Relaxed structures from a DFT study of SiHCl3 adsorbed on bare C54-TiSi2(001)

They can include metastable forms and reference structures, such as a clean host or a free molecule. Learned potentials proposed many of the starting structures, and made any amorphous part.

A slab (3 Cl, 1 H, 65 Si and 32 Ti atoms), relaxed in optB88-vdW with the first 48 atoms held:
101
Lattice="12.6778 0 0 -1.7814 12.6219 0 0 0 27.2808" pbc="T T F"
Si 5.014 0.257 5.052
Ti 2.265 0.789 5.052
Si 12.195 1.321 5.052
Si 9.545 1.835 5.052
Ti 6.797 2.366 5.052
Si 4.05 2.899 5.052
Si 1.398 3.412 5.052
Ti 11.329 3.945 5.052
Si 8.581 4.476 5.052
Si 5.93 4.99 5.052
Ti 3.183 5.522 5.052
Si 0.434 6.054 5.052
Si 10.462 6.568 5.052
Ti 7.714 7.1 5.052
Si 4.966 7.632 5.052
Si 2.316 8.146 5.052
Ti -0.433 8.677 5.052
Si 9.498 9.21 5.052
Si 6.847 9.723 5.052
Ti 4.099 10.256 5.052
Si 1.351 10.787 5.052
Si -1.299 11.3 5.052
Ti 8.631 11.833 5.052
Si 5.883 12.365 5.052
Ti 0 0 7.201
Si 9.93 0.532 7.201
Si 7.279 1.046 7.201
Ti 4.532 1.578 7.201
Si 1.783 2.11 7.201
Si 11.811 2.623 7.201
Ti 9.063 3.156 7.201
Si 6.315 3.688 7.201
Si 3.665 4.201 7.201
Ti 0.916 4.733 7.201
Si 10.847 5.265 7.201
Si 8.196 5.779 7.201
Ti 5.448 6.311 7.201
Si 2.701 6.843 7.201
Si 0.049 7.357 7.201
Ti 9.98 7.889 7.201
Si 7.231 8.421 7.201
Si 4.581 8.934 7.201
Ti 1.834 9.466 7.201
Si -0.914 9.999 7.201
Si 9.113 10.512 7.201
Ti 6.364 11.045 7.201
Si 3.617 11.576 7.201
Si 0.966 12.089 7.201
Ti 6.34 0.006 9.338
Ti 2.721 3.151 9.336
Si 9.956 4.252 9.328
Ti -0.884 6.311 9.33
Ti 8.166 9.465 9.333
Si 9.997 11.533 9.336
Si 3.578 0.593 9.383
Si 0.913 1.07 9.376
Ti 10.869 1.587 9.422
Si 8.153 2.079 9.371
Si 5.483 2.562 9.383
Si -0.025 3.736 9.41
Ti 7.246 4.738 9.434
Si 4.533 5.233 9.356
Si 1.867 5.719 9.383
Si 9.03 6.901 9.365
Si 6.353 7.391 9.357
Ti 3.641 7.888 9.449
Si 0.929 8.387 9.355
Si 10.931 8.873 9.366
Si 5.416 10.061 9.384
Si 2.749 10.544 9.357
Ti 0.033 11.038 9.432
Si 7.307 12.037 9.42
Si 11.377 0.01 11.446
Si 10.348 3.171 11.436
Ti 8.732 0.778 11.543
Ti 0.334 2.374 11.537
Si 7.801 3.234 11.502
Ti 5.079 3.896 11.479
Ti 9.425 5.581 11.468
Si 4.174 6.337 11.515
Si 6.707 6.274 11.515
Ti 1.458 7.045 11.474
Ti 5.832 8.737 11.475
Si 3.111 9.441 11.516
Si 0.577 9.504 11.511
Ti 10.545 10.196 11.463
Ti 2.196 11.878 11.48
Si -0.536 12.523 11.515
Si 5.898 1.191 11.598
Si 3.154 1.961 11.589
Si 2.26 4.309 11.606
Si -0.493 5.166 11.611
Si 11.344 7.521 11.569
Si 8.633 8.236 11.563
Si 7.815 10.579 11.641
Si 5.015 11.467 11.604
Cl 9.155 1.06 14.238
Cl -0.26 2.291 14.234
H 9.842 12.062 14.248
Si 11.146 0.721 14.788
Cl 11.154 0.724 16.833

The free adsorbate (3 Cl, 1 H and 1 Si atoms), relaxed in optB88-vdW:
5
pbc="F F F"
Si 0.11 0.022 -0.024
H 1.52 0.302 -0.326
Cl -0.831 -0.636 -1.715
Cl -0.797 1.729 0.641
Cl -0.002 -1.417 1.424

A slab (3 Cl, 1 H, 65 Si and 32 Ti atoms), relaxed in rev-vdW-DF2 with the first 48 atoms held:
101
Lattice="12.6175 0 0 -1.7729 12.5619 0 0 0 27.1512" pbc="T T F"
Si 4.99 0.255 5.028
Ti 2.255 0.785 5.028
Si 12.138 1.314 5.028
Si 9.5 1.826 5.028
Ti 6.765 2.355 5.028
Si 4.03 2.885 5.028
Si 1.392 3.396 5.028
Ti 11.275 3.926 5.028
Si 8.541 4.455 5.028
Si 5.902 4.967 5.028
Ti 3.168 5.496 5.028
Si 0.432 6.026 5.028
Si 10.412 6.536 5.028
Ti 7.678 7.066 5.028
Si 4.942 7.595 5.028
Si 2.305 8.107 5.028
Ti -0.43 8.636 5.028
Si 9.453 9.166 5.028
Si 6.814 9.677 5.028
Ti 4.08 10.207 5.028
Si 1.344 10.736 5.028
Si -1.293 11.247 5.028
Ti 8.59 11.777 5.028
Si 5.855 12.306 5.028
Ti 0 0 7.167
Si 9.883 0.53 7.167
Si 7.244 1.041 7.167
Ti 4.51 1.571 7.167
Si 1.775 2.1 7.167
Si 11.755 2.611 7.167
Ti 9.02 3.141 7.167
Si 6.285 3.67 7.167
Si 3.647 4.181 7.167
Ti 0.912 4.71 7.167
Si 10.795 5.24 7.167
Si 8.157 5.751 7.167
Ti 5.422 6.281 7.167
Si 2.688 6.811 7.167
Si 0.049 7.322 7.167
Ti 9.932 7.852 7.167
Si 7.197 8.381 7.167
Si 4.559 8.892 7.167
Ti 1.825 9.421 7.167
Si -0.91 9.951 7.167
Si 9.069 10.462 7.167
Ti 6.334 10.992 7.167
Si 3.6 11.521 7.167
Si 0.961 12.032 7.167
Si 3.583 0.536 9.306
Si 0.915 1.052 9.314
Si 8.112 2.072 9.303
Si -0.03 3.728 9.333
Si 9.921 4.204 9.306
Si 4.514 5.188 9.336
Si 1.837 5.77 9.338
Ti 11.712 6.291 9.3
Si 8.98 6.856 9.33
Si 6.339 7.355 9.334
Si 0.901 8.372 9.33
Si 10.875 8.856 9.333
Ti 8.142 9.429 9.301
Si 2.738 10.48 9.283
Si 9.93 11.496 9.31
Si 7.28 11.996 9.336
Ti 4.547 12.554 9.28
Ti 10.831 1.573 9.389
Si 5.452 2.563 9.364
Ti 2.695 3.149 9.354
Ti 7.216 4.71 9.383
Ti 3.637 7.829 9.44
Si 5.408 9.976 9.357
Ti 0.012 11.002 9.351
Ti 8.613 0.757 11.448
Si 3.236 1.728 11.419
Ti 0.408 2.392 11.418
Si 10.323 3.074 11.445
Si 7.753 3.223 11.415
Si 2.161 4.562 11.445
Ti 9.411 5.526 11.437
Si 6.675 6.186 11.44
Si 3.103 9.372 11.376
Si 0.529 9.609 11.429
Ti 10.448 10.174 11.445
Ti 2.256 11.79 11.438
Si 11.328 0.067 11.456
Si 5.897 1.172 11.501
Si -0.47 5.047 11.512
Ti 1.33 7.093 11.543
Si 11.237 7.513 11.498
Si 8.608 8.158 11.482
Ti 5.863 8.696 11.536
Si 7.674 10.688 11.496
Si 4.986 11.332 11.492
Si -0.491 12.456 11.457
Ti 5.008 3.845 11.596
Si 4.102 6.334 11.591
Cl 5.071 3.806 13.896
Si 3.933 6.883 13.87
Cl 1.835 7.468 14.095
Cl 5.198 8.658 14.072
H 4.157 6.27 15.21

A slab (3 Cl, 1 H, 65 Si and 32 Ti atoms), relaxed in vdW-DF2 with the first 48 atoms held:
101
Lattice="12.8861 0 0 -1.8106 12.8293 0 0 0 27.729" pbc="T T F"
Si 5.096 0.261 5.135
Ti 2.303 0.802 5.135
Si 12.396 1.342 5.135
Si 9.702 1.865 5.135
Ti 6.909 2.405 5.135
Si 4.116 2.946 5.135
Si 1.421 3.468 5.135
Ti 11.515 4.009 5.135
Si 8.722 4.55 5.135
Si 6.028 5.072 5.135
Ti 3.235 5.613 5.135
Si 0.442 6.154 5.135
Si 10.634 6.676 5.135
Ti 7.841 7.217 5.135
Si 5.048 7.757 5.135
Si 2.354 8.28 5.135
Ti -0.44 8.82 5.135
Si 9.654 9.361 5.135
Si 6.959 9.883 5.135
Ti 4.166 10.424 5.135
Si 1.373 10.964 5.135
Si -1.321 11.486 5.135
Ti 8.773 12.027 5.135
Si 5.979 12.568 5.135
Ti 0 0 7.319
Si 10.093 0.541 7.319
Si 7.399 1.063 7.319
Ti 4.606 1.604 7.319
Si 1.813 2.144 7.319
Si 12.005 2.666 7.319
Ti 9.212 3.207 7.319
Si 6.419 3.749 7.319
Si 3.725 4.27 7.319
Ti 0.931 4.811 7.319
Si 11.025 5.352 7.319
Si 8.331 5.873 7.319
Ti 5.538 6.415 7.319
Si 2.745 6.956 7.319
Si 0.05 7.478 7.319
Ti 10.144 8.019 7.319
Si 7.35 8.559 7.319
Si 4.656 9.081 7.319
Ti 1.864 9.622 7.319
Si -0.929 10.163 7.319
Si 9.262 10.685 7.319
Ti 6.469 11.226 7.319
Si 3.677 11.766 7.319
Si 0.982 12.288 7.319
Si 3.71 0.524 9.448
Si 2.826 10.658 9.445
Ti 4.648 12.803 9.449
Ti 11.06 1.593 9.521
Si 8.255 2.164 9.474
Si 0.007 3.813 9.479
Si 10.159 4.199 9.503
Si 4.614 5.29 9.515
Si 1.847 5.935 9.532
Si 9.138 6.971 9.476
Si 11.164 9.082 9.48
Si 10.204 11.719 9.461
Si 7.333 12.303 9.462
Si 0.888 1.024 9.555
Si 5.554 2.587 9.567
Ti 2.751 3.208 9.557
Ti 7.369 4.817 9.553
Ti 11.95 6.442 9.578
Si 6.535 7.516 9.585
Ti 3.744 7.981 9.632
Si 0.857 8.557 9.589
Ti 8.308 9.634 9.572
Si 5.547 10.21 9.6
Ti 0.028 11.246 9.556
Si 8.76 12.031 11.412
Si 9.984 8.118 11.462
Ti 8.598 0.821 11.615
Si 3.217 1.601 11.568
Ti 0.566 2.509 11.581
Si 7.977 3.357 11.63
Si 2.35 4.763 11.609
Ti 9.655 5.538 11.604
Si 3.139 9.599 11.582
Ti 10.837 10.518 11.647
Ti 2.256 12.002 11.564
Si 10.547 2.982 11.652
Si -0.523 4.846 11.709
Si 6.952 6.353 11.726
Si 0.627 9.794 11.736
Si 5.918 1.014 11.776
Ti 5.136 3.907 11.758
Ti 1.368 7.232 11.794
Ti 5.916 8.861 11.765
Si 5.055 11.532 11.785
Si -0.611 12.794 11.77
Si 4.431 6.426 11.909
Si 8.37 9.749 12.355
Si 11.752 6.905 12.618
Cl 5.055 3.672 14.103
Si 4.124 6.933 14.233
Cl 1.994 7.454 14.444
Cl 5.259 8.808 14.432
H 4.399 6.305 15.545

A slab (3 Cl, 1 H, 65 Si and 32 Ti atoms), relaxed in optB88-vdW with the first 48 atoms held:
101
Lattice="12.6778 0 0 -1.7814 12.6219 0 0 0 27.2808" pbc="T T F"
Si 5.014 0.257 5.052
Ti 2.265 0.789 5.052
Si 12.195 1.321 5.052
Si 9.545 1.835 5.052
Ti 6.797 2.366 5.052
Si 4.05 2.899 5.052
Si 1.398 3.412 5.052
Ti 11.329 3.945 5.052
Si 8.581 4.476 5.052
Si 5.93 4.99 5.052
Ti 3.183 5.522 5.052
Si 0.434 6.054 5.052
Si 10.462 6.568 5.052
Ti 7.714 7.1 5.052
Si 4.966 7.632 5.052
Si 2.316 8.146 5.052
Ti -0.433 8.677 5.052
Si 9.498 9.21 5.052
Si 6.847 9.723 5.052
Ti 4.099 10.256 5.052
Si 1.351 10.787 5.052
Si -1.299 11.3 5.052
Ti 8.631 11.833 5.052
Si 5.883 12.365 5.052
Ti 0 0 7.201
Si 9.93 0.532 7.201
Si 7.279 1.046 7.201
Ti 4.532 1.578 7.201
Si 1.783 2.11 7.201
Si 11.811 2.623 7.201
Ti 9.063 3.156 7.201
Si 6.315 3.688 7.201
Si 3.665 4.201 7.201
Ti 0.916 4.733 7.201
Si 10.847 5.265 7.201
Si 8.196 5.779 7.201
Ti 5.448 6.311 7.201
Si 2.701 6.843 7.201
Si 0.049 7.357 7.201
Ti 9.98 7.889 7.201
Si 7.231 8.421 7.201
Si 4.581 8.934 7.201
Ti 1.834 9.466 7.201
Si -0.914 9.999 7.201
Si 9.113 10.512 7.201
Ti 6.364 11.045 7.201
Si 3.617 11.576 7.201
Si 0.966 12.089 7.201
Si 3.601 0.542 9.344
Si 8.157 2.078 9.343
Si 9.962 4.228 9.345
Ti 11.766 6.323 9.33
Ti 8.182 9.47 9.329
Si 2.752 10.527 9.319
Si 9.985 11.546 9.348
Ti 4.573 12.609 9.313
Si 0.913 1.06 9.354
Ti 10.883 1.579 9.443
Si 5.483 2.563 9.41
Ti 2.705 3.167 9.401
Si -0.032 3.758 9.37
Ti 7.25 4.73 9.435
Si 4.538 5.21 9.375
Si 1.845 5.801 9.377
Si 9.018 6.902 9.375
Si 6.366 7.394 9.375
Si 0.904 8.408 9.367
Si 10.929 8.885 9.376
Si 5.435 10.026 9.401
Ti 0.012 11.058 9.404
Si 7.317 12.037 9.381
Ti 3.655 7.864 9.49
Ti 0.394 2.419 11.443
Si 3.118 9.433 11.422
Si 11.382 0.025 11.51
Ti 8.663 0.747 11.479
Si 3.27 1.728 11.461
Si 10.365 3.12 11.496
Si 7.804 3.211 11.466
Si 2.152 4.598 11.489
Ti 9.432 5.557 11.468
Si 6.695 6.234 11.484
Si 0.556 9.636 11.469
Ti 10.527 10.214 11.476
Si 5.004 11.397 11.547
Ti 2.26 11.848 11.469
Si -0.508 12.561 11.512
Si 5.937 1.144 11.561
Ti 5.042 3.857 11.633
Si -0.491 5.107 11.581
Ti 1.339 7.13 11.582
Si 11.293 7.488 11.575
Si 8.648 8.244 11.554
Ti 5.886 8.74 11.579
Si 7.742 10.684 11.569
Si 4.126 6.336 11.656
Cl 5.107 3.804 13.941
Si 3.957 6.898 13.934
Cl 5.217 8.68 14.129
Cl 1.86 7.492 14.152
H 4.182 6.29 15.27

A slab (64 Si and 32 Ti atoms), relaxed in vdW-DF2 with the first 48 atoms held:
96
Lattice="12.8861 0 0 -1.8106 12.8293 0 0 0 27.729" pbc="T T F"
Si 5.096 0.261 5.135
Ti 2.303 0.802 5.135
Si 12.396 1.342 5.135
Si 9.702 1.865 5.135
Ti 6.909 2.405 5.135
Si 4.116 2.946 5.135
Si 1.421 3.468 5.135
Ti 11.515 4.009 5.135
Si 8.722 4.55 5.135
Si 6.028 5.072 5.135
Ti 3.235 5.613 5.135
Si 0.442 6.154 5.135
Si 10.634 6.676 5.135
Ti 7.841 7.217 5.135
Si 5.048 7.757 5.135
Si 2.354 8.28 5.135
Ti -0.44 8.82 5.135
Si 9.654 9.361 5.135
Si 6.959 9.883 5.135
Ti 4.166 10.424 5.135
Si 1.373 10.964 5.135
Si -1.321 11.486 5.135
Ti 8.773 12.027 5.135
Si 5.979 12.568 5.135
Ti 0 0 7.319
Si 10.093 0.541 7.319
Si 7.399 1.063 7.319
Ti 4.606 1.604 7.319
Si 1.813 2.144 7.319
Si 12.005 2.666 7.319
Ti 9.212 3.207 7.319
Si 6.419 3.749 7.319
Si 3.725 4.27 7.319
Ti 0.931 4.811 7.319
Si 11.025 5.352 7.319
Si 8.331 5.873 7.319
Ti 5.538 6.415 7.319
Si 2.745 6.956 7.319
Si 0.05 7.478 7.319
Ti 10.144 8.019 7.319
Si 7.35 8.559 7.319
Si 4.656 9.081 7.319
Ti 1.864 9.622 7.319
Si -0.929 10.163 7.319
Si 9.262 10.685 7.319
Ti 6.469 11.226 7.319
Si 3.677 11.766 7.319
Si 0.982 12.288 7.319
Si 4.685 5.299 9.439
Si 2.717 10.736 9.439
Si 3.609 0.629 9.482
Si 0.923 1.016 9.538
Ti 11.049 1.604 9.51
Si 8.288 2.192 9.538
Si 5.604 2.579 9.483
Si 0.106 3.715 9.493
Si 10.033 4.32 9.455
Si 1.762 5.907 9.489
Si 9.124 7.033 9.507
Si 6.476 7.44 9.533
Ti 3.701 8.018 9.528
Si 0.925 8.597 9.533
Si 11.164 9.004 9.508
Si 5.638 10.131 9.489
Si 10.255 11.717 9.456
Si 7.296 12.322 9.493
Ti 2.769 3.24 9.578
Ti 7.351 4.822 9.588
Ti 11.974 6.383 9.582
Ti 8.313 9.654 9.582
Ti 0.05 11.215 9.587
Ti 4.632 12.797 9.578
Si 11.313 3.654 11.393
Si 3.47 5.974 11.443
Si 3.928 10.06 11.445
Si 8.972 12.382 11.393
Ti 8.546 0.771 11.635
Ti 0.664 2.435 11.635
Ti 5.148 3.937 11.58
Ti 9.609 5.673 11.607
Ti 1.203 7.148 11.634
Ti 6.198 8.889 11.634
Ti 10.679 10.365 11.608
Ti 2.252 12.099 11.579
Si 5.84 1.45 11.721
Si 3.37 1.756 11.72
Si 8.227 3.384 11.715
Si 6.256 6.299 11.744
Si 11.382 7.88 11.749
Si 8.906 8.158 11.748
Si 1.143 9.739 11.744
Si -0.819 12.652 11.715
Si 2.652 3.883 12.51
Si -0.805 5.74 12.516
Si 8.207 10.297 12.518
Si 4.748 12.152 12.511
